Relaxed structures from a DFT study of interstitial O at the coincidence interface of RhAl(110) with O-terminated α-quartz SiO2(0001)

They can include metastable forms and reference structures, such as a clean host or a free molecule. Learned potentials proposed many of the starting structures, and made any amorphous part.

A slab (Al61O73Rh61Si30, net moment 1.9 μB), relaxed in r2SCAN with the first 38 atoms held:
225
Lattice="0 8.4245 0 -14.8926 0 0 0 0 36.87" pbc="T T F"
Si -5.125 2.963 15.341
Si -7.641 7.001 15.289
Si -2.621 7.114 15.312
Si -10.2 2.523 15.372
Si -0.187 2.791 15.373
Si -12.622 6.789 15.406
O -1.437 8.027 15.895
O -3.936 3.695 16.121
O -11.61 2.44 16.175
O -14.025 6.661 16.205
O -8.972 6.839 16.205
O -6.437 7.47 16.239
O -1.427 2.673 16.416
O -6.325 2.757 16.416
O -9.073 2.814 16.507
O -14.063 3.468 16.507
O -3.625 6.866 16.564
O -11.574 7.216 16.624
Al -0.347 7.653 17.193
Al -12.498 3.417 17.413
Al -9.851 7.687 17.483
Al -3.614 3.521 17.828
Al -6.742 3.625 17.899
Al -0.682 3.595 17.859
Al -6.664 7.776 17.946
Al -9.608 3.59 18.023
Al -3.731 7.873 18.018
Rh -2.101 1.332 18.122
Al -12.581 7.77 18.12
Rh -14.122 1.272 18.214
Rh -8.294 1.284 18.189
Rh -11.154 1.368 18.217
Rh -5.258 1.433 18.183
Rh -11.219 5.459 18.215
Rh -14.065 5.607 18.196
Rh -8.239 5.644 18.19
Rh -5.18 5.597 18.221
Rh -2.212 5.625 18.195
O -2.752 1.038 6.5
O -8.438 1.501 6.646
O -6.136 5.408 6.628
O -11.153 5.584 6.607
O -4.105 1.057 6.682
O -13.625 1.513 6.816
O -1.946 4.701 6.778
O -10.154 6.411 7.568
O -5.233 6.353 7.574
O -12.614 2.353 7.749
O -7.538 2.226 7.771
Si -8.527 0.998 8.181
Si -3.43 1.28 8.244
Si -6.11 5.149 8.223
Si -11.075 5.22 8.18
Si -2.046 4.264 8.332
Si -13.468 1.124 8.382
O -2.781 2.787 8.407
O -10.401 3.882 8.716
O -7.963 8.017 8.658
O -12.766 8.185 8.82
O -2.748 8.322 8.808
O -5.372 3.91 8.884
O -9.789 1.352 9.118
O -0.625 3.974 9.096
O -2.642 5.587 9.11
O -4.756 1.387 9.22
O -7.347 5.527 9.182
O -12.265 5.624 9.19
O -14.658 1.446 9.415
Si -10.301 2.715 9.815
Si -7.879 6.906 9.822
Si -2.875 7.042 9.807
Si -12.751 6.986 9.907
Si -5.294 2.707 9.957
Si -0.334 2.79 10.14
O -11.739 2.402 10.496
O -9.327 6.581 10.476
O -14.214 6.782 10.521
O -4.344 6.966 10.496
O -6.758 2.419 10.594
O -1.681 2.394 10.93
O -9.272 3.175 10.969
O -1.809 7.323 11.014
O -6.888 7.451 10.974
O -4.261 3.161 11.122
O -11.75 7.338 11.13
O -14.118 3.274 11.211
Si -5.422 7.315 11.645
Si -12.656 2.884 11.743
Si -7.83 2.985 11.664
Si -10.259 7.104 11.69
Si -0.361 7.159 11.69
Si -2.864 2.931 11.886
O -9.689 0.086 12.223
O -7.355 4.411 12.238
O -5.078 0.289 12.392
O -12.023 4.199 12.416
O -14.749 0.049 12.515
O -2.446 4.347 12.543
O -12.724 1.697 12.839
O -0.384 5.97 12.782
O -5.463 6.131 12.751
O -7.978 1.952 12.901
O -10.267 6.045 12.926
O -3.006 1.81 13.031
Si -8.834 0.704 13.44
Si -6.4 4.995 13.406
Si -13.698 0.651 13.589
Si -4.082 0.746 13.585
Si -11.13 4.847 13.581
Si -1.36 4.96 13.559
O -5.506 3.806 14.016
O -0.426 3.775 14.144
O -3.325 7.839 14.069
O -7.843 8.046 14.074
O -10.203 3.737 14.289
O -12.767 7.931 14.273
O -9.878 1.15 14.602
O -7.311 5.573 14.606
O -12.121 5.423 14.739
O -14.468 1.421 14.796
O -4.812 1.446 14.836
O -2.077 5.683 14.8
Al -0.717 1.444 20.141
Al -6.707 1.46 20.131
Al -3.684 1.472 20.079
Rh -2.199 3.544 20.118
Rh -14.125 3.568 20.134
Al -6.684 5.682 20.124
Al -3.691 5.669 20.15
Al -0.727 5.674 20.114
Al -9.661 1.449 20.17
Al -12.638 1.463 20.166
Rh -11.142 3.546 20.186
Rh -8.15 3.574 20.157
Rh -5.185 3.572 20.157
Al -12.632 5.65 20.191
Al -9.665 5.677 20.161
Rh -14.134 7.743 20.191
Rh -11.118 7.767 20.184
Rh -8.163 7.778 20.183
Rh -5.186 7.798 20.159
Rh -2.219 7.8 20.169
Rh -5.181 1.469 22.248
Al -12.638 3.562 22.229
Al -9.663 3.568 22.225
Al -6.661 3.573 22.224
Al -3.694 3.568 22.206
Al -0.709 3.567 22.196
Rh -2.206 5.669 22.249
Al -12.632 7.776 22.22
Al -9.638 7.778 22.246
Al -6.686 7.787 22.218
Al -3.687 7.792 22.21
Al -0.727 7.778 22.229
Rh -14.122 1.458 22.257
Rh -11.145 1.46 22.287
Rh -8.166 1.48 22.27
Rh -2.208 1.482 22.259
Rh -14.129 5.672 22.273
Rh -11.139 5.676 22.28
Rh -8.159 5.671 22.273
Rh -5.187 5.693 22.259
Al -6.666 1.471 24.349
Al -0.717 1.471 24.349
Rh -14.123 3.576 24.339
Rh -8.169 3.57 24.345
Rh -5.186 3.588 24.333
Rh -2.204 3.587 24.335
Rh -14.118 7.787 24.334
Rh -5.189 7.791 24.336
Rh -2.212 7.786 24.334
Al -12.64 1.468 24.375
Al -9.663 1.468 24.369
Al -3.688 1.477 24.358
Rh -11.143 3.578 24.355
Al -12.634 5.678 24.359
Al -9.641 5.677 24.375
Al -6.678 5.683 24.363
Al -3.701 5.681 24.353
Al -0.72 5.68 24.362
Rh -11.137 7.782 24.351
Rh -8.161 7.793 24.352
Rh -14.129 1.459 26.425
Rh -11.144 1.469 26.435
Rh -8.173 1.459 26.421
Rh -5.19 1.487 26.393
Rh -2.179 1.48 26.423
Al -6.712 3.578 26.443
Rh -14.11 5.695 26.408
Rh -11.139 5.676 26.427
Rh -8.159 5.681 26.433
Rh -2.22 5.685 26.418
Al -3.719 7.801 26.436
Al -12.639 3.573 26.482
Al -9.659 3.574 26.49
Al -3.673 3.574 26.456
Al -0.707 3.567 26.483
Rh -5.195 5.66 26.453
Al -12.609 7.792 26.461
Al -9.654 7.78 26.492
Al -6.674 7.779 26.474
Al -0.704 7.806 26.461
Rh -5.205 3.388 28.426
Rh -2.201 7.72 28.446
Rh -5.188 7.889 28.439
Rh -11.153 3.55 28.485
Rh -8.156 3.587 28.472
Rh -14.122 3.671 28.465
Rh -2.257 3.678 28.537
Rh -14.103 7.696 28.475
Rh -8.147 7.744 28.488
Rh -11.141 7.792 28.483
Al -6.74 1.44 28.617
Al -3.53 1.435 28.611
Al -12.763 1.468 28.638
Al -9.65 1.455 28.627
Al -12.598 5.672 28.647
Al -9.669 5.668 28.632
Al -0.718 5.668 28.606
Al -3.745 5.793 28.606
Rh -0.673 1.518 28.843
Al -6.548 5.665 28.78
O -4.978 5.141 29.933
Al -0.724 8.139 30.331
Al -3.769 3.845 30.42

A slab (Al61O73Rh61Si30, net moment 1.9 μB), relaxed in r2SCAN with the first 38 atoms held:
225
Lattice="0 8.4245 0 -14.8926 0 0 0 0 36.87" pbc="T T F"
Si -5.125 2.963 15.341
Si -7.641 7.001 15.289
Si -2.621 7.114 15.312
Si -10.2 2.523 15.372
Si -0.187 2.791 15.373
Si -12.622 6.789 15.406
O -1.437 8.027 15.895
O -3.936 3.695 16.121
O -11.61 2.44 16.175
O -14.025 6.661 16.205
O -8.972 6.839 16.205
O -6.437 7.47 16.239
O -1.427 2.673 16.416
O -6.325 2.757 16.416
O -9.073 2.814 16.507
O -14.063 3.468 16.507
O -3.625 6.866 16.564
O -11.574 7.216 16.624
Al -0.347 7.653 17.193
Al -12.498 3.417 17.413
Al -9.851 7.687 17.483
Al -3.614 3.521 17.828
Al -6.742 3.625 17.899
Al -0.682 3.595 17.859
Al -6.664 7.776 17.946
Al -9.608 3.59 18.023
Al -3.731 7.873 18.018
Rh -2.101 1.332 18.122
Al -12.581 7.77 18.12
Rh -14.122 1.272 18.214
Rh -8.294 1.284 18.189
Rh -11.154 1.368 18.217
Rh -5.258 1.433 18.183
Rh -11.219 5.459 18.215
Rh -14.065 5.607 18.196
Rh -8.239 5.644 18.19
Rh -5.18 5.597 18.221
Rh -2.212 5.625 18.195
O -2.748 1.036 6.5
O -8.441 1.497 6.645
O -6.134 5.411 6.629
O -11.154 5.582 6.608
O -4.101 1.054 6.683
O -13.626 1.51 6.816
O -1.943 4.7 6.779
O -10.153 6.408 7.568
O -5.232 6.355 7.579
O -12.614 2.349 7.748
O -7.538 2.222 7.769
Si -8.527 0.995 8.18
Si -3.428 1.278 8.245
Si -6.108 5.149 8.225
Si -11.075 5.217 8.181
Si -2.043 4.263 8.332
Si -13.468 1.121 8.382
O -2.779 2.786 8.407
O -10.401 3.878 8.714
O -7.963 8.014 8.658
O -12.767 8.181 8.819
O -2.746 8.32 8.808
O -5.371 3.908 8.882
O -9.788 1.349 9.12
O -0.623 3.972 9.096
O -2.64 5.584 9.111
O -4.754 1.387 9.221
O -7.345 5.524 9.183
O -12.263 5.621 9.192
O -14.658 1.444 9.416
Si -10.3 2.713 9.815
Si -7.878 6.905 9.822
Si -2.873 7.04 9.808
Si -12.75 6.984 9.908
Si -5.293 2.706 9.957
Si -0.333 2.788 10.141
O -11.737 2.401 10.497
O -9.326 6.58 10.477
O -14.212 6.779 10.523
O -4.342 6.964 10.497
O -6.756 2.419 10.595
O -1.68 2.393 10.93
O -9.27 3.175 10.967
O -1.807 7.322 11.014
O -6.886 7.451 10.974
O -4.259 3.162 11.121
O -11.748 7.339 11.129
O -14.117 3.272 11.211
Si -5.42 7.315 11.644
Si -12.655 2.884 11.743
Si -7.828 2.985 11.664
Si -10.258 7.104 11.69
Si -0.359 7.159 11.691
Si -2.862 2.932 11.886
O -9.688 0.086 12.223
O -7.354 4.411 12.237
O -5.076 0.289 12.391
O -12.022 4.199 12.415
O -14.746 0.05 12.513
O -2.444 4.348 12.541
O -12.722 1.698 12.842
O -0.382 5.972 12.786
O -5.463 6.132 12.752
O -7.978 1.952 12.901
O -10.267 6.046 12.927
O -3.006 1.813 13.032
Si -8.833 0.705 13.44
Si -6.4 4.995 13.406
Si -13.698 0.652 13.589
Si -4.081 0.747 13.585
Si -11.129 4.848 13.582
Si -1.36 4.961 13.559
O -5.506 3.807 14.017
O -0.426 3.776 14.144
O -3.324 7.84 14.069
O -7.842 8.046 14.074
O -10.203 3.737 14.289
O -12.767 7.931 14.273
O -9.878 1.15 14.602
O -7.311 5.573 14.606
O -12.121 5.423 14.739
O -14.468 1.421 14.796
O -4.812 1.446 14.835
O -2.078 5.683 14.8
Al -0.718 1.443 20.144
Al -6.705 1.46 20.134
Al -3.685 1.47 20.082
Rh -2.199 3.541 20.116
Rh -14.126 3.568 20.134
Al -6.683 5.682 20.122
Al -3.691 5.668 20.148
Al -0.727 5.673 20.113
Al -9.659 1.449 20.172
Al -12.639 1.462 20.169
Rh -11.142 3.545 20.185
Rh -8.148 3.574 20.157
Rh -5.184 3.569 20.155
Al -12.632 5.65 20.189
Al -9.665 5.677 20.16
Rh -14.136 7.744 20.191
Rh -11.118 7.768 20.183
Rh -8.161 7.78 20.183
Rh -5.186 7.797 20.158
Rh -2.219 7.8 20.169
Al -12.638 3.56 22.226
Al -9.66 3.568 22.224
Al -6.659 3.571 22.226
Al -3.694 3.564 22.208
Al -0.713 3.563 22.198
Rh -2.206 5.666 22.244
Al -12.634 7.777 22.218
Al -9.637 7.781 22.244
Al -6.682 7.79 22.221
Al -3.687 7.794 22.211
Al -0.729 7.779 22.231
Rh -14.126 1.458 22.26
Rh -11.144 1.46 22.286
Rh -8.162 1.481 22.274
Rh -5.18 1.468 22.253
Rh -2.21 1.481 22.261
Rh -14.13 5.672 22.269
Rh -11.14 5.677 22.276
Rh -8.158 5.673 22.269
Rh -5.186 5.69 22.252
Rh -14.124 3.571 24.333
Rh -11.142 3.578 24.35
Rh -8.165 3.576 24.345
Rh -5.184 3.58 24.333
Rh -2.209 3.576 24.335
Al -3.696 5.68 24.339
Rh -14.12 7.788 24.332
Rh -11.137 7.785 24.347
Rh -8.16 7.797 24.349
Rh -5.186 7.795 24.336
Rh -2.214 7.791 24.33
Al -12.642 1.467 24.371
Al -9.657 1.472 24.37
Al -6.651 1.475 24.373
Al -3.689 1.475 24.383
Al -0.74 1.468 24.38
Al -12.635 5.678 24.353
Al -9.645 5.68 24.36
Al -6.675 5.685 24.353
Al -0.72 5.679 24.355
Rh -14.123 1.453 26.426
Rh -11.143 1.47 26.43
Rh -8.168 1.473 26.422
Rh -14.106 5.692 26.398
Rh -11.135 5.679 26.416
Rh -8.165 5.688 26.418
Rh -5.186 5.678 26.391
Rh -2.218 5.683 26.381
Rh -5.185 1.498 26.451
Rh -2.209 1.469 26.478
Al -12.635 3.574 26.47
Al -9.654 3.577 26.484
Al -6.696 3.582 26.459
Al -3.695 3.568 26.483
Al -0.706 3.559 26.458
Al -12.61 7.789 26.456
Al -9.653 7.789 26.483
Al -6.667 7.796 26.471
Al -3.718 7.808 26.46
Al -0.708 7.806 26.458
Rh -14.112 3.653 28.443
Rh -2.188 7.649 28.444
Rh -11.149 3.555 28.474
Rh -8.168 3.578 28.476
Rh -5.217 3.619 28.49
Rh -2.217 3.662 28.474
Rh -14.092 7.676 28.473
Rh -11.141 7.797 28.475
Rh -8.155 7.791 28.469
Rh -5.194 7.787 28.454
Al -12.759 1.463 28.64
Al -9.65 1.466 28.622
Al -6.657 1.483 28.628
Al -0.707 5.638 28.593
Al -12.592 5.663 28.635
Al -9.661 5.683 28.621
Al -6.669 5.687 28.625
Al -3.735 5.7 28.608
Rh -0.671 1.488 28.82
Al -3.474 1.241 29.077
Al -0.739 8.112 30.322
Al -3.73 3.433 30.398
O -3.66 1.778 30.762

A slab (Al61O73Rh61Si30, net moment 1.9 μB), relaxed in r2SCAN with the first 38 atoms held:
225
Lattice="0 8.4245 0 -14.8926 0 0 0 0 36.87" pbc="T T F"
Si -5.125 2.963 15.341
Si -7.641 7.001 15.289
Si -2.621 7.114 15.312
Si -10.2 2.523 15.372
Si -0.187 2.791 15.373
Si -12.622 6.789 15.406
O -1.437 8.027 15.895
O -3.936 3.695 16.121
O -11.61 2.44 16.175
O -14.025 6.661 16.205
O -8.972 6.839 16.205
O -6.437 7.47 16.239
O -1.427 2.673 16.416
O -6.325 2.757 16.416
O -9.073 2.814 16.507
O -14.063 3.468 16.507
O -3.625 6.866 16.564
O -11.574 7.216 16.624
Al -0.347 7.653 17.193
Al -12.498 3.417 17.413
Al -9.851 7.687 17.483
Al -3.614 3.521 17.828
Al -6.742 3.625 17.899
Al -0.682 3.595 17.859
Al -6.664 7.776 17.946
Al -9.608 3.59 18.023
Al -3.731 7.873 18.018
Rh -2.101 1.332 18.122
Al -12.581 7.77 18.12
Rh -14.122 1.272 18.214
Rh -8.294 1.284 18.189
Rh -11.154 1.368 18.217
Rh -5.258 1.433 18.183
Rh -11.219 5.459 18.215
Rh -14.065 5.607 18.196
Rh -8.239 5.644 18.19
Rh -5.18 5.597 18.221
Rh -2.212 5.625 18.195
O -2.748 1.039 6.5
O -8.44 1.499 6.644
O -6.137 5.408 6.628
O -11.154 5.583 6.606
O -4.101 1.057 6.681
O -13.623 1.514 6.815
O -1.944 4.703 6.778
O -10.154 6.411 7.567
O -5.235 6.354 7.574
O -12.614 2.354 7.749
O -7.538 2.224 7.769
Si -8.527 0.997 8.18
Si -3.429 1.28 8.244
Si -6.11 5.15 8.223
Si -11.076 5.22 8.18
Si -2.045 4.265 8.332
Si -13.467 1.125 8.382
O -2.78 2.788 8.406
O -10.401 3.883 8.716
O -7.964 8.016 8.658
O -12.764 8.186 8.821
O -2.747 8.323 8.807
O -5.372 3.911 8.884
O -9.789 1.352 9.118
O -0.625 3.975 9.096
O -2.642 5.587 9.11
O -4.756 1.389 9.218
O -7.348 5.526 9.181
O -12.265 5.625 9.189
O -14.658 1.447 9.415
Si -10.301 2.715 9.815
Si -7.879 6.906 9.822
Si -2.875 7.043 9.807
Si -12.751 6.987 9.907
Si -5.294 2.707 9.956
Si -0.334 2.79 10.14
O -11.739 2.402 10.496
O -9.328 6.582 10.476
O -14.214 6.784 10.52
O -4.344 6.967 10.495
O -6.758 2.419 10.594
O -1.681 2.394 10.93
O -9.271 3.175 10.969
O -1.809 7.323 11.014
O -6.888 7.451 10.974
O -4.261 3.161 11.122
O -11.75 7.338 11.13
O -14.118 3.274 11.211
Si -5.422 7.315 11.644
Si -12.656 2.884 11.743
Si -7.829 2.985 11.664
Si -10.259 7.104 11.69
Si -0.361 7.159 11.69
Si -2.863 2.931 11.886
O -9.69 0.086 12.223
O -7.355 4.411 12.238
O -5.078 0.289 12.392
O -12.022 4.199 12.416
O -14.749 0.049 12.515
O -2.446 4.347 12.543
O -12.724 1.697 12.839
O -0.384 5.97 12.781
O -5.463 6.131 12.751
O -7.978 1.951 12.9
O -10.267 6.045 12.926
O -3.006 1.81 13.03
Si -8.834 0.704 13.44
Si -6.4 4.995 13.406
Si -13.699 0.651 13.589
Si -4.081 0.746 13.585
Si -11.129 4.848 13.581
Si -1.36 4.96 13.558
O -5.506 3.806 14.017
O -0.426 3.776 14.144
O -3.325 7.839 14.069
O -7.843 8.046 14.074
O -10.203 3.737 14.289
O -12.768 7.931 14.273
O -9.878 1.15 14.602
O -7.311 5.573 14.606
O -12.121 5.423 14.739
O -14.468 1.421 14.797
O -4.811 1.446 14.835
O -2.077 5.683 14.8
Al -0.717 1.443 20.141
Al -6.708 1.459 20.132
Al -3.685 1.47 20.079
Rh -2.199 3.542 20.114
Rh -14.124 3.568 20.133
Al -6.684 5.681 20.125
Al -3.692 5.667 20.149
Al -0.727 5.673 20.114
Al -9.66 1.449 20.172
Al -12.636 1.463 20.167
Rh -11.14 3.546 20.187
Rh -8.149 3.574 20.158
Rh -5.186 3.569 20.155
Al -12.631 5.65 20.192
Al -9.664 5.677 20.164
Rh -14.134 7.743 20.19
Rh -11.117 7.767 20.184
Rh -8.162 7.779 20.185
Rh -5.187 7.796 20.157
Rh -2.219 7.799 20.165
Rh -5.182 1.465 22.247
Al -12.636 3.562 22.228
Al -9.659 3.568 22.231
Al -6.661 3.573 22.227
Al -3.695 3.566 22.205
Al -0.712 3.566 22.195
Rh -2.207 5.666 22.243
Al -12.632 7.776 22.22
Al -9.637 7.779 22.248
Al -6.684 7.785 22.222
Al -3.688 7.789 22.206
Al -0.728 7.776 22.227
Rh -14.122 1.458 22.254
Rh -11.143 1.46 22.289
Rh -8.165 1.48 22.274
Rh -2.209 1.481 22.25
Rh -14.131 5.672 22.273
Rh -11.138 5.676 22.281
Rh -8.156 5.671 22.278
Rh -5.187 5.689 22.255
Al -0.722 1.468 24.345
Rh -14.123 3.575 24.333
Rh -5.184 3.579 24.33
Rh -2.207 3.579 24.328
Rh -14.12 7.787 24.331
Rh -5.188 7.785 24.332
Rh -2.215 7.786 24.317
Al -12.643 1.468 24.374
Al -9.657 1.471 24.375
Al -6.663 1.471 24.354
Al -3.69 1.473 24.354
Rh -11.142 3.578 24.358
Rh -8.164 3.576 24.353
Al -12.635 5.679 24.357
Al -9.644 5.678 24.37
Al -6.66 5.68 24.381
Al -3.698 5.677 24.351
Al -0.733 5.68 24.369
Rh -11.138 7.785 24.353
Rh -8.161 7.792 24.354
Rh -14.138 1.455 26.422
Rh -11.146 1.47 26.436
Rh -8.16 1.469 26.422
Rh -5.18 1.481 26.403
Rh -2.192 1.459 26.407
Rh -14.105 5.697 26.403
Rh -11.138 5.679 26.426
Rh -8.166 5.683 26.434
Rh -5.18 5.66 26.433
Rh -2.222 5.686 26.404
Al -3.723 7.783 26.447
Al -12.643 3.573 26.48
Al -9.654 3.573 26.492
Al -6.685 3.578 26.471
Al -3.696 3.584 26.471
Al -0.71 3.565 26.454
Al -12.617 7.793 26.462
Al -9.654 7.788 26.491
Al -6.666 7.782 26.471
Al -0.717 7.797 26.455
Rh -14.137 3.667 28.447
Rh -2.228 7.712 28.448
Rh -5.181 3.53 28.502
Rh -11.155 3.555 28.48
Rh -8.161 3.573 28.482
Rh -2.231 3.66 28.458
Rh -14.117 7.695 28.474
Rh -11.152 7.798 28.481
Rh -8.153 7.786 28.474
Rh -5.191 7.807 28.454
Al -3.575 1.441 28.597
Al -12.784 1.476 28.636
Al -9.649 1.464 28.615
Al -6.657 1.474 28.623
Al -12.61 5.669 28.639
Al -9.661 5.681 28.625
Al -6.63 5.671 28.636
Al -0.745 5.665 28.578
Rh -0.707 1.51 28.825
Al -3.724 5.937 29.296
Al -0.759 8.127 30.323
Al -3.672 3.654 30.424
O -3.704 5.273 30.936

A slab (Al61O73Rh61Si30, net moment 1.9 μB), relaxed in r2SCAN with the first 38 atoms held:
225
Lattice="0 8.4245 0 -14.8926 0 0 0 0 36.87" pbc="T T F"
Si -5.125 2.963 15.341
Si -7.641 7.001 15.289
Si -2.621 7.114 15.312
Si -10.2 2.523 15.372
Si -0.187 2.791 15.373
Si -12.622 6.789 15.406
O -1.437 8.027 15.895
O -3.936 3.695 16.121
O -11.61 2.44 16.175
O -14.025 6.661 16.205
O -8.972 6.839 16.205
O -6.437 7.47 16.239
O -1.427 2.673 16.416
O -6.325 2.757 16.416
O -9.073 2.814 16.507
O -14.063 3.468 16.507
O -3.625 6.866 16.564
O -11.574 7.216 16.624
Al -0.347 7.653 17.193
Al -12.498 3.417 17.413
Al -9.851 7.687 17.483
Al -3.614 3.521 17.828
Al -6.742 3.625 17.899
Al -0.682 3.595 17.859
Al -6.664 7.776 17.946
Al -9.608 3.59 18.023
Al -3.731 7.873 18.018
Rh -2.101 1.332 18.122
Al -12.581 7.77 18.12
Rh -14.122 1.272 18.214
Rh -8.294 1.284 18.189
Rh -11.154 1.368 18.217
Rh -5.258 1.433 18.183
Rh -11.219 5.459 18.215
Rh -14.065 5.607 18.196
Rh -8.239 5.644 18.19
Rh -5.18 5.597 18.221
Rh -2.212 5.625 18.195
O -2.747 1.037 6.5
O -8.442 1.498 6.644
O -6.136 5.41 6.628
O -11.153 5.582 6.607
O -4.1 1.056 6.682
O -13.623 1.513 6.816
O -1.945 4.7 6.778
O -10.154 6.41 7.568
O -5.232 6.354 7.576
O -12.613 2.353 7.75
O -7.538 2.222 7.767
Si -8.528 0.996 8.18
Si -3.429 1.278 8.245
Si -6.109 5.15 8.224
Si -11.075 5.218 8.18
Si -2.045 4.263 8.332
Si -13.467 1.123 8.382
O -2.779 2.786 8.407
O -10.401 3.88 8.715
O -7.964 8.015 8.657
O -12.765 8.184 8.82
O -2.747 8.321 8.808
O -5.371 3.908 8.882
O -9.788 1.351 9.119
O -0.624 3.973 9.095
O -2.641 5.585 9.11
O -4.755 1.387 9.22
O -7.345 5.526 9.183
O -12.264 5.623 9.19
O -14.658 1.445 9.415
Si -10.3 2.714 9.815
Si -7.878 6.905 9.822
Si -2.874 7.041 9.807
Si -12.75 6.986 9.907
Si -5.293 2.706 9.956
Si -0.333 2.789 10.14
O -11.738 2.402 10.497
O -9.326 6.58 10.476
O -14.213 6.782 10.521
O -4.343 6.965 10.496
O -6.757 2.419 10.594
O -1.681 2.394 10.93
O -9.271 3.175 10.969
O -1.808 7.322 11.014
O -6.887 7.452 10.973
O -4.26 3.162 11.121
O -11.749 7.338 11.129
O -14.118 3.273 11.21
Si -5.421 7.315 11.644
Si -12.656 2.884 11.743
Si -7.829 2.985 11.664
Si -10.259 7.104 11.69
Si -0.36 7.159 11.691
Si -2.863 2.932 11.886
O -9.689 0.086 12.223
O -7.355 4.411 12.238
O -5.077 0.289 12.391
O -12.022 4.199 12.415
O -14.748 0.05 12.514
O -2.445 4.348 12.541
O -12.723 1.698 12.84
O -0.382 5.971 12.783
O -5.463 6.132 12.752
O -7.977 1.952 12.9
O -10.267 6.045 12.927
O -3.006 1.812 13.031
Si -8.833 0.705 13.44
Si -6.4 4.995 13.406
Si -13.698 0.651 13.589
Si -4.081 0.747 13.584
Si -11.129 4.848 13.581
Si -1.36 4.96 13.559
O -5.506 3.807 14.017
O -0.426 3.776 14.144
O -3.324 7.84 14.069
O -7.842 8.046 14.074
O -10.203 3.737 14.289
O -12.767 7.931 14.273
O -9.878 1.15 14.602
O -7.311 5.573 14.606
O -12.121 5.423 14.739
O -14.468 1.421 14.797
O -4.812 1.446 14.835
O -2.077 5.683 14.799
Al -0.719 1.443 20.141
Al -6.706 1.459 20.131
Al -3.685 1.47 20.08
Rh -2.199 3.542 20.117
Rh -14.126 3.569 20.133
Al -6.683 5.681 20.125
Al -0.728 5.674 20.115
Al -9.661 1.449 20.17
Al -12.637 1.463 20.166
Rh -11.141 3.546 20.185
Rh -8.149 3.574 20.156
Rh -5.185 3.569 20.157
Al -12.632 5.651 20.191
Al -9.666 5.677 20.161
Al -3.691 5.667 20.15
Rh -14.135 7.744 20.191
Rh -11.118 7.767 20.184
Rh -8.163 7.778 20.184
Rh -5.186 7.796 20.16
Rh -2.22 7.799 20.17
Al -12.636 3.563 22.225
Al -9.661 3.568 22.224
Al -6.661 3.572 22.224
Al -3.695 3.566 22.207
Al -0.712 3.568 22.195
Al -12.634 7.776 22.22
Al -9.639 7.778 22.246
Al -6.683 7.785 22.221
Al -3.689 7.789 22.212
Al -0.728 7.777 22.228
Rh -14.122 1.461 22.252
Rh -11.144 1.459 22.287
Rh -8.164 1.479 22.27
Rh -5.182 1.465 22.253
Rh -2.211 1.48 22.259
Rh -14.129 5.675 22.274
Rh -11.14 5.676 22.281
Rh -8.16 5.671 22.272
Rh -5.186 5.69 22.262
Rh -2.207 5.667 22.25
Al -0.716 1.469 24.343
Rh -14.12 3.579 24.324
Rh -8.168 3.576 24.344
Rh -5.188 3.579 24.337
Rh -2.207 3.579 24.335
Rh -14.123 7.791 24.334
Rh -8.16 7.791 24.348
Rh -2.213 7.784 24.333
Al -12.643 1.467 24.371
Al -9.654 1.469 24.367
Al -6.665 1.471 24.357
Al -3.697 1.473 24.358
Rh -11.14 3.575 24.354
Al -12.636 5.679 24.367
Al -9.655 5.678 24.376
Al -6.68 5.68 24.355
Al -3.69 5.677 24.356
Al -0.718 5.679 24.368
Rh -11.138 7.783 24.352
Rh -5.189 7.787 24.35
Rh -14.134 1.479 26.412
Rh -11.134 1.465 26.428
Rh -8.163 1.467 26.42
Rh -5.187 1.499 26.436
Rh -2.197 1.473 26.412
Rh -14.11 5.685 26.427
Rh -11.146 5.676 26.441
Rh -8.164 5.683 26.426
Rh -5.199 5.653 26.421
Rh -2.211 5.669 26.42
Al -12.628 3.574 26.462
Al -9.648 3.575 26.488
Al -6.705 3.573 26.467
Al -3.703 3.573 26.469
Al -0.699 3.567 26.457
Al -12.612 7.783 26.451
Al -9.65 7.782 26.484
Al -6.676 7.789 26.48
Al -3.713 7.788 26.455
Al -0.718 7.794 26.462
Rh -14.096 3.509 28.419
Rh -14.102 7.82 28.422
Rh -11.139 3.565 28.465
Rh -8.155 3.571 28.488
Rh -5.205 3.551 28.549
Rh -2.238 3.693 28.501
Rh -2.191 7.642 28.48
Rh -11.138 7.774 28.476
Rh -8.159 7.786 28.48
Rh -5.199 7.803 28.458
Al -3.555 1.379 28.557
Al -12.688 1.455 28.602
Al -9.651 1.46 28.626
Al -6.691 1.458 28.65
Al -9.651 5.676 28.636
Al -3.759 5.735 28.568
Al -6.683 5.686 28.655
Rh -0.785 1.499 28.801
Al -12.647 5.709 28.757
Al -0.624 5.657 28.765
O -14.065 5.181 29.749
Al -3.689 3.56 30.363
Al -0.707 8.195 30.351
